Relaxed structures from a DFT study of Zn at the Σ3 (112)[1-10] symmetric tilt grain boundary in fcc Cu

They can include metastable forms and reference structures, such as a clean host or a free molecule. Learned potentials proposed many of the starting structures, and made any amorphous part.

A slab (231 Cu and 1 Zn atoms), relaxed in r2SCAN with the first 20 atoms held:
232
Lattice="5.0567 6.1932 0 -5.0567 6.1932 0 0 0 54.39" pbc="T T F"
Cu -2.526 3.67 26.237
Cu 0.003 3.67 26.237
Cu 2.531 3.67 26.237
Cu 0.003 9.863 26.237
Cu -3.79 5.796 26.675
Cu -1.262 5.796 26.675
Cu 1.267 5.796 26.675
Cu 3.795 5.796 26.675
Cu -1.262 1.969 27.656
Cu 1.267 1.969 27.656
Cu -1.262 8.162 27.656
Cu 1.267 8.162 27.656
Cu 0.003 0.103 28.703
Cu -1.262 4.193 28.675
Cu 1.267 4.193 28.675
Cu -2.526 6.297 28.703
Cu 0.003 6.297 28.703
Cu 2.531 6.297 28.703
Cu -1.262 10.386 28.675
Cu 1.267 10.386 28.675
Cu -1.27 10.013 6.446
Cu -1.271 3.748 6.468
Cu 1.265 3.755 6.464
Cu 1.251 9.95 6.464
Cu -2.544 5.767 7.096
Cu 0.002 5.767 7.096
Cu 2.518 5.803 7.099
Cu -0.002 11.996 7.099
Zn -1.272 7.84 7.639
Cu -1.271 1.641 7.759
Cu 1.247 1.64 7.757
Cu 1.268 7.834 7.756
Cu 2.52 3.702 8.548
Cu -0.006 9.895 8.548
Cu -2.535 3.691 8.556
Cu -0.007 3.69 8.556
Cu -3.798 5.795 9.273
Cu -1.27 5.792 9.27
Cu 1.259 5.796 9.272
Cu 3.787 5.797 9.267
Cu -0.004 1.658 9.99
Cu -2.533 7.855 9.988
Cu -0.004 7.855 9.989
Cu 2.525 7.852 9.99
Cu -1.268 3.729 10.727
Cu 1.26 3.728 10.724
Cu -1.268 9.924 10.72
Cu 1.26 9.922 10.724
Cu -2.532 5.795 11.455
Cu -0.003 5.795 11.456
Cu 2.526 5.793 11.457
Cu -0.004 11.986 11.457
Cu -1.267 1.665 12.182
Cu 1.26 1.665 12.183
Cu -1.268 7.858 12.18
Cu 1.262 7.858 12.183
Cu -2.532 3.729 12.914
Cu -0.003 3.729 12.914
Cu 2.526 3.728 12.912
Cu -0.005 9.921 12.912
Cu -3.795 5.792 13.647
Cu -1.267 5.793 13.646
Cu 1.262 5.792 13.646
Cu 3.79 5.793 13.647
Cu -0.001 1.662 14.373
Cu -2.53 7.855 14.372
Cu -0.001 7.855 14.372
Cu 2.527 7.856 14.373
Cu -1.264 3.725 15.102
Cu 1.264 3.725 15.102
Cu -1.265 9.919 15.102
Cu 1.263 9.918 15.102
Cu -2.528 5.788 15.834
Cu 0 5.788 15.834
Cu 2.528 5.788 15.834
Cu 0 11.982 15.835
Cu -1.265 1.66 16.561
Cu 1.264 1.659 16.561
Cu -1.264 7.853 16.561
Cu 1.264 7.853 16.561
Cu -2.529 3.723 17.296
Cu 0 3.722 17.296
Cu 2.528 3.723 17.296
Cu 0 9.916 17.296
Cu -3.791 5.785 18.024
Cu -1.263 5.785 18.023
Cu 1.265 5.784 18.024
Cu 3.794 5.784 18.024
Cu 0.002 1.656 18.746
Cu 0.002 7.85 18.746
Cu 2.53 7.85 18.746
Cu -2.526 7.85 18.746
Cu -1.262 3.72 19.495
Cu 1.266 3.72 19.495
Cu -1.262 9.913 19.495
Cu 1.267 9.913 19.495
Cu -2.526 5.781 20.21
Cu 0.002 5.78 20.211
Cu 2.53 5.781 20.211
Cu 0.002 11.974 20.211
Cu -1.261 1.654 20.929
Cu 1.267 1.653 20.929
Cu -1.261 7.847 20.928
Cu 1.267 7.847 20.929
Cu -2.525 3.715 21.702
Cu 0.003 3.715 21.702
Cu 2.531 3.715 21.702
Cu 0.003 9.908 21.702
Cu -3.789 5.772 22.392
Cu -1.261 5.773 22.392
Cu 1.268 5.772 22.392
Cu 3.796 5.772 22.392
Cu 0.004 1.651 23.104
Cu -2.524 7.844 23.104
Cu 0.004 7.844 23.104
Cu 2.533 7.844 23.105
Cu -1.26 3.71 23.931
Cu 1.268 3.71 23.93
Cu -1.261 9.903 23.93
Cu 1.268 9.903 23.931
Cu -2.524 5.762 24.555
Cu 0.004 5.762 24.555
Cu 2.532 5.762 24.555
Cu 0.004 11.955 24.555
Cu -1.258 1.648 25.266
Cu 1.27 1.648 25.266
Cu -1.259 7.841 25.266
Cu 1.27 7.841 25.266
Cu 0.004 2.362 29.819
Cu -2.524 8.556 29.82
Cu 0.005 8.556 29.819
Cu 2.533 8.556 29.82
Cu -3.788 6.603 30.742
Cu -1.259 6.603 30.741
Cu 1.269 6.603 30.742
Cu 3.797 6.603 30.742
Cu -2.523 4.519 31.044
Cu 0.006 4.519 31.043
Cu 2.534 4.519 31.044
Cu 0.006 10.712 31.044
Cu -1.258 2.548 32.007
Cu 1.27 2.548 32.007
Cu -1.258 8.741 32.006
Cu 1.27 8.741 32.006
Cu 0.005 0.491 32.819
Cu -2.523 6.684 32.819
Cu 0.005 6.684 32.819
Cu 2.533 6.684 32.819
Cu -1.26 4.62 33.361
Cu 1.268 4.62 33.361
Cu -1.26 10.814 33.361
Cu 1.268 10.814 33.361
Cu 0.005 2.582 34.195
Cu -2.524 8.775 34.194
Cu 0.004 8.776 34.194
Cu 2.533 8.776 34.194
Cu -3.789 6.704 34.95
Cu -1.26 6.704 34.95
Cu 1.268 6.704 34.95
Cu 3.796 6.704 34.951
Cu -2.526 4.643 35.604
Cu 0.003 4.643 35.605
Cu 2.531 4.643 35.605
Cu 0.003 10.836 35.604
Cu -1.262 2.587 36.381
Cu 1.267 2.587 36.381
Cu -1.261 8.78 36.381
Cu 1.267 8.78 36.381
Cu 0.001 0.519 37.117
Cu -2.527 6.712 37.117
Cu 0.001 6.712 37.117
Cu 2.53 6.712 37.117
Cu -3.792 4.651 37.816
Cu -1.264 4.651 37.817
Cu 1.264 4.651 37.817
Cu 3.793 4.651 37.817
Cu 0.001 2.59 38.566
Cu -2.528 8.783 38.566
Cu 0.001 8.783 38.567
Cu 2.529 8.783 38.566
Cu -3.793 6.718 39.299
Cu -1.264 6.718 39.299
Cu 1.264 6.718 39.299
Cu 3.792 6.718 39.299
Cu -2.53 4.655 40.016
Cu -0.001 4.656 40.016
Cu 2.527 4.656 40.016
Cu -0.001 10.849 40.016
Cu -1.266 2.595 40.752
Cu 1.262 2.595 40.752
Cu -1.266 8.788 40.752
Cu 1.262 8.787 40.752
Cu -0.003 0.528 41.483
Cu -2.531 6.722 41.483
Cu -0.003 6.722 41.483
Cu 2.526 6.722 41.483
Cu -3.796 4.659 42.213
Cu -1.267 4.66 42.213
Cu 1.261 4.66 42.213
Cu 3.789 4.659 42.213
Cu -0.003 2.597 42.941
Cu -2.532 8.79 42.941
Cu -0.004 8.79 42.94
Cu 2.525 8.791 42.94
Cu -3.797 6.726 43.671
Cu -1.269 6.726 43.671
Cu 1.26 6.726 43.67
Cu 3.788 6.726 43.671
Cu -2.534 4.657 44.408
Cu -0.005 4.657 44.408
Cu 2.523 4.657 44.408
Cu -0.005 10.851 44.408
Cu -1.27 2.601 45.126
Cu 1.258 2.601 45.126
Cu -1.27 8.794 45.126
Cu 1.258 8.794 45.126
Cu -0.006 0.501 45.84
Cu -2.535 6.694 45.839
Cu -0.006 6.694 45.839
Cu 2.522 6.694 45.839
Cu -1.271 4.643 46.639
Cu 1.258 4.643 46.639
Cu 3.786 4.643 46.639
Cu 1.258 10.836 46.639
Cu -0.006 2.6 47.293
Cu -2.534 8.793 47.293
Cu -0.006 8.793 47.293
Cu 2.522 8.793 47.293
Cu -3.798 6.767 47.922
Cu -1.27 6.767 47.922
Cu 1.259 6.767 47.922
Cu 3.787 6.767 47.922

A slab (232 Cu and 1 Zn atoms), relaxed in r2SCAN with the first 20 atoms held:
233
Lattice="5.0567 6.1932 0 -5.0567 6.1932 0 0 0 54.39" pbc="T T F"
Cu -2.526 3.67 26.237
Cu 0.003 3.67 26.237
Cu 2.531 3.67 26.237
Cu 0.003 9.863 26.237
Cu -3.79 5.796 26.675
Cu -1.262 5.796 26.675
Cu 1.267 5.796 26.675
Cu 3.795 5.796 26.675
Cu -1.262 1.969 27.656
Cu 1.267 1.969 27.656
Cu -1.262 8.162 27.656
Cu 1.267 8.162 27.656
Cu 0.003 0.103 28.703
Cu -1.262 4.193 28.675
Cu 1.267 4.193 28.675
Cu -2.526 6.297 28.703
Cu 0.003 6.297 28.703
Cu 2.531 6.297 28.703
Cu -1.262 10.386 28.675
Cu 1.267 10.386 28.675
Zn -0.016 7.89 5.742
Cu -1.277 9.938 6.425
Cu 1.244 9.939 6.424
Cu -1.282 3.759 6.46
Cu 1.249 3.758 6.46
Cu -2.552 5.787 7.076
Cu -0.016 5.794 7.054
Cu 2.518 5.788 7.073
Cu -0.017 11.978 7.097
Cu -1.268 1.648 7.755
Cu 1.233 1.648 7.757
Cu -1.332 7.825 7.801
Cu 1.297 7.825 7.802
Cu -2.547 3.712 8.547
Cu -0.017 3.706 8.549
Cu 2.512 3.712 8.546
Cu -0.017 9.911 8.573
Cu -3.803 5.805 9.258
Cu -1.276 5.791 9.271
Cu 1.244 5.791 9.272
Cu 3.77 5.805 9.257
Cu -0.015 1.665 9.989
Cu -2.55 7.861 9.995
Cu -0.015 7.858 9.982
Cu 2.519 7.862 9.995
Cu -1.276 3.734 10.728
Cu 1.247 3.733 10.727
Cu -1.285 9.929 10.73
Cu 1.256 9.93 10.73
Cu -0.014 11.989 11.446
Cu -2.542 5.799 11.454
Cu -0.014 5.798 11.461
Cu 2.516 5.799 11.453
Cu -1.274 1.668 12.182
Cu 1.248 1.668 12.183
Cu -1.277 7.862 12.179
Cu 1.25 7.861 12.179
Cu -2.538 3.733 12.919
Cu -0.013 3.732 12.918
Cu 2.512 3.733 12.919
Cu -0.013 9.924 12.912
Cu -3.805 5.796 13.644
Cu -1.277 5.796 13.647
Cu 1.253 5.796 13.647
Cu 3.782 5.795 13.643
Cu -0.01 1.664 14.375
Cu -2.539 7.859 14.37
Cu -0.01 7.859 14.372
Cu 2.518 7.859 14.369
Cu -1.272 3.728 15.108
Cu 1.253 3.729 15.109
Cu -1.274 9.921 15.103
Cu 1.255 9.921 15.102
Cu -2.538 5.791 15.835
Cu -0.009 5.791 15.835
Cu 2.52 5.791 15.834
Cu -0.009 11.984 15.834
Cu -1.273 1.662 16.561
Cu 1.257 1.662 16.561
Cu -1.273 7.854 16.56
Cu 1.257 7.855 16.56
Cu -2.537 3.724 17.297
Cu -0.008 3.725 17.302
Cu 2.522 3.724 17.296
Cu -0.007 9.917 17.296
Cu -3.799 5.787 18.025
Cu -1.27 5.786 18.023
Cu 1.259 5.785 18.023
Cu 3.787 5.786 18.024
Cu -0.004 1.658 18.745
Cu -2.533 7.851 18.747
Cu -0.005 7.851 18.746
Cu 2.524 7.851 18.747
Cu -1.269 3.72 19.497
Cu 1.261 3.72 19.497
Cu -1.268 9.914 19.495
Cu 1.261 9.914 19.495
Cu -2.531 5.782 20.211
Cu -0.003 5.781 20.21
Cu 2.525 5.782 20.211
Cu -0.003 11.975 20.212
Cu -1.266 1.654 20.929
Cu 1.261 1.654 20.929
Cu -1.266 7.848 20.929
Cu 1.262 7.848 20.929
Cu -2.53 3.716 21.703
Cu -0.002 3.716 21.703
Cu 2.527 3.716 21.703
Cu -0.002 9.909 21.702
Cu -3.793 5.773 22.392
Cu -1.265 5.774 22.393
Cu 1.264 5.774 22.392
Cu 3.792 5.773 22.392
Cu 0 1.651 23.105
Cu -2.528 7.845 23.104
Cu 0 7.845 23.104
Cu 2.529 7.844 23.104
Cu -1.263 3.711 23.931
Cu 1.265 3.711 23.931
Cu -1.263 9.904 23.931
Cu 1.265 9.904 23.931
Cu -2.527 5.762 24.556
Cu 0.002 5.763 24.556
Cu 2.531 5.762 24.555
Cu 0.002 11.956 24.555
Cu -1.261 1.648 25.266
Cu 1.267 1.648 25.266
Cu -1.261 7.841 25.266
Cu 1.268 7.841 25.266
Cu 0.004 2.363 29.819
Cu -2.524 8.556 29.819
Cu 0.004 8.556 29.819
Cu 2.532 8.556 29.82
Cu -3.789 6.603 30.742
Cu -1.26 6.604 30.741
Cu 1.268 6.603 30.741
Cu 3.797 6.603 30.741
Cu -2.524 4.519 31.044
Cu 0.005 4.519 31.044
Cu 2.533 4.519 31.043
Cu 0.005 10.713 31.043
Cu -1.26 2.548 32.006
Cu 1.269 2.548 32.006
Cu -1.26 8.742 32.006
Cu 1.268 8.742 32.006
Cu 0.003 0.491 32.819
Cu -2.525 6.684 32.819
Cu 0.003 6.684 32.819
Cu 2.532 6.684 32.819
Cu -1.262 4.621 33.36
Cu 1.266 4.621 33.36
Cu -1.262 10.814 33.361
Cu 1.266 10.814 33.36
Cu 0.002 2.583 34.194
Cu -2.526 8.776 34.194
Cu 0.002 8.776 34.194
Cu 2.53 8.776 34.194
Cu -3.792 6.705 34.95
Cu -1.263 6.705 34.95
Cu 1.265 6.705 34.95
Cu 3.794 6.705 34.95
Cu -2.529 4.644 35.604
Cu 0 4.644 35.604
Cu 2.528 4.643 35.604
Cu 0 10.837 35.604
Cu -1.265 2.588 36.38
Cu 1.263 2.588 36.38
Cu -1.265 8.781 36.38
Cu 1.263 8.781 36.38
Cu -0.003 0.52 37.117
Cu -2.531 6.713 37.117
Cu -0.002 6.713 37.117
Cu 2.526 6.713 37.117
Cu -3.796 4.652 37.816
Cu -1.268 4.652 37.816
Cu 1.261 4.652 37.816
Cu 3.789 4.652 37.816
Cu -0.004 2.591 38.566
Cu -2.532 8.784 38.566
Cu -0.004 8.784 38.566
Cu 2.525 8.785 38.566
Cu -3.797 6.719 39.298
Cu -1.269 6.719 39.298
Cu 1.26 6.719 39.298
Cu 3.788 6.719 39.298
Cu -2.534 4.657 40.016
Cu -0.006 4.657 40.016
Cu 2.522 4.657 40.016
Cu -0.006 10.85 40.016
Cu -1.271 2.596 40.751
Cu 1.257 2.595 40.751
Cu -1.271 8.789 40.751
Cu 1.257 8.789 40.751
Cu -0.008 0.53 41.483
Cu -2.536 6.723 41.483
Cu -0.008 6.723 41.483
Cu 2.521 6.723 41.483
Cu -3.801 4.661 42.213
Cu -1.272 4.661 42.212
Cu 1.256 4.661 42.212
Cu 3.784 4.661 42.212
Cu -0.008 2.598 42.94
Cu -2.536 8.792 42.94
Cu -0.008 8.792 42.94
Cu 2.52 8.792 42.94
Cu -3.802 6.727 43.67
Cu -1.274 6.727 43.67
Cu 1.255 6.727 43.67
Cu 3.783 6.727 43.67
Cu -2.539 4.658 44.408
Cu -0.011 4.658 44.407
Cu 2.518 4.658 44.407
Cu -0.011 10.851 44.407
Cu -1.276 2.602 45.126
Cu 1.253 2.602 45.126
Cu -1.276 8.795 45.126
Cu 1.253 8.795 45.126
Cu -0.012 0.502 45.839
Cu -2.54 6.695 45.839
Cu -0.012 6.695 45.839
Cu 2.517 6.695 45.839
Cu -1.276 4.644 46.638
Cu 1.252 4.644 46.638
Cu 3.781 4.644 46.638
Cu 1.252 10.837 46.638
Cu -0.011 2.6 47.292
Cu -2.54 8.794 47.293
Cu -0.011 8.794 47.293
Cu 2.517 8.794 47.293
Cu -3.804 6.768 47.922
Cu -1.275 6.768 47.922
Cu 1.253 6.768 47.922
Cu 3.781 6.768 47.922
